Relaxed surfaces of SnCaS2O2H2 (P-3m1)

Miller indices refer to the conventional cell with roughly a = 3.6 Å, c = 10.7 Å. A slab's termination, or an adsorbate's site, needn't be the most stable one. Unless it was free, the lattice is the bulk crystal's, which may come from another functional.

A (0001) slab (1 Ca, 2 H, 2 O, 2 S and 1 Sn atoms), relaxed in r2SCAN+rVV10 with the first 3 atoms held:
8
Lattice="3.6276 0 0 -1.8138 3.1416 0 0 0 24.1067" pbc="T T F"
S 0 2.094 10.475
H 1.814 1.047 12.46
O 1.814 1.047 13.42
S 1.814 1.047 7.516
Sn 0 0 8.992
Ca 0 0 14.531
O 0 2.094 15.645
H 0 2.094 16.604

A (10-14) slab (5 Ca, 10 H, 10 O, 10 S and 5 Sn atoms), relaxed in r2SCAN+rVV10:
40
Lattice="3.6276 0 0 0 16.7484 0 0 0 27.8157" pbc="T T F"
H 0 2.194 7.889
S 0 10.078 8.025
O 0 1.921 8.807
H 1.814 15.31 9.466
Sn 1.814 9.541 9.572
S 1.814 7.052 9.908
Ca 1.814 1.374 10.033
O 1.814 15.806 10.287
S 0 9.823 11.446
O 0 1.221 11.56
Sn 0 7.278 11.733
H 0 12.626 11.72
Ca 0 15.609 11.802
S 0 4.736 12.096
H 0 1.589 12.445
O 0 13.331 12.371
O 1.814 15.599 13.316
S 1.814 7.499 13.534
H 1.814 10.398 13.819
Sn 1.814 4.963 13.908
Ca 1.814 13.337 13.908
H 1.814 16.276 13.997
S 1.814 2.426 14.281
O 1.814 11.074 14.5
H 0 8.336 15.37
O 0 13.342 15.445
S 0 5.189 15.719
Ca 0 11.064 16.013
Sn 0 2.647 16.083
H 0 14.047 16.095
O 0 8.704 16.256
S 0 0.102 16.37
O 1.814 10.867 17.529
Ca 1.814 8.551 17.783
S 1.814 2.873 17.907
Sn 1.814 0.384 18.243
H 1.814 11.363 18.35
O 0 8.005 19.009
S 0 16.596 19.791
H 0 7.731 19.927

A (01-13) slab (5 Ca, 10 H, 10 O, 10 S and 5 Sn atoms), relaxed in r2SCAN+rVV10 with the first 15 atoms held:
40
Lattice="3.6276 0 0 -1.8138 14.5404 0 0 0 26.4919" pbc="T T F"
S 1.814 1.808 11.478
Sn 0 0 11.642
S 0 12.733 11.805
H 1.814 10.542 12.295
O 1.814 6.765 12.759
Ca 0 8.288 12.838
O 1.814 9.812 12.916
H 1.814 6.035 13.381
S 0 3.844 13.87
Sn 1.814 2.036 14.034
S 0 0.229 14.197
H 0 12.578 14.687
O 0 8.802 15.151
Ca 1.814 10.325 15.23
O 0 11.848 15.309
H 1.814 6.298 7.57
H 1.814 1.746 8.011
O 1.814 2.69 8.169
O 1.814 5.575 8.201
Ca 0 4.038 8.401
S 1.814 10.819 8.842
S 1.814 14.255 9.067
Sn 0 12.402 9.325
H 0 8.633 9.956
O 0 4.815 10.537
Ca 1.814 6.351 10.452
O 0 7.848 10.51
H 0 4.268 11.325
H 0 8.112 15.818
S 1.814 5.937 16.176
Sn 0 4.1 16.436
S 1.814 2.309 16.605
Ca 0 12.423 17.514
O 1.814 10.881 17.553
O 1.814 13.771 17.773
H 0 0.166 17.982
H 1.814 10.109 18.123
Sn 1.814 6.318 18.642
S 0 4.466 18.977
S 0 7.9 19.108

A (10-13) slab (5 Ca, 10 H, 10 O, 10 S and 5 Sn atoms), relaxed in r2SCAN+rVV10 with the first 20 atoms held:
40
Lattice="3.6276 0 0 1.8138 14.5404 0 0 0 29.6816" pbc="T T F"
O 1.814 12.813 11.981
S 3.628 1.872 12.295
H 1.814 13.543 12.602
Ca 1.814 10.611 12.857
H 1.814 7.678 13.111
S 1.814 4.809 13.419
O 1.814 8.409 13.733
Sn 1.814 2.322 14.053
O 3.628 10.776 14.373
S 3.628 14.376 14.687
H 3.628 11.507 14.995
Ca 3.628 8.574 15.249
H 3.628 5.642 15.503
S 3.628 2.772 15.811
O 3.628 6.372 16.125
Sn 3.628 0.286 16.445
O 1.814 8.74 16.765
S 1.814 12.34 17.079
H 1.814 9.47 17.387
Ca 1.814 6.538 17.641
S 3.628 6.611 7.577
H 1.814 12.705 8.154
O 1.814 12.697 9.112
Sn 1.814 6.305 9.183
S 1.814 3.892 9.879
Ca 3.628 12.537 10.44
H 3.628 9.66 10.736
S 3.628 6.848 11.003
O 3.628 10.41 11.335
Sn 3.628 4.378 11.651
H 1.814 3.688 17.695
S 1.814 0.752 18.23
O 1.814 4.309 18.426
Sn 3.628 12.869 18.898
O 3.628 6.695 19.155
H 3.628 7.38 19.827
Ca 3.628 4.52 19.965
S 1.814 12.543 20.502
O 1.814 4.313 21.282
H 1.814 4.264 22.239
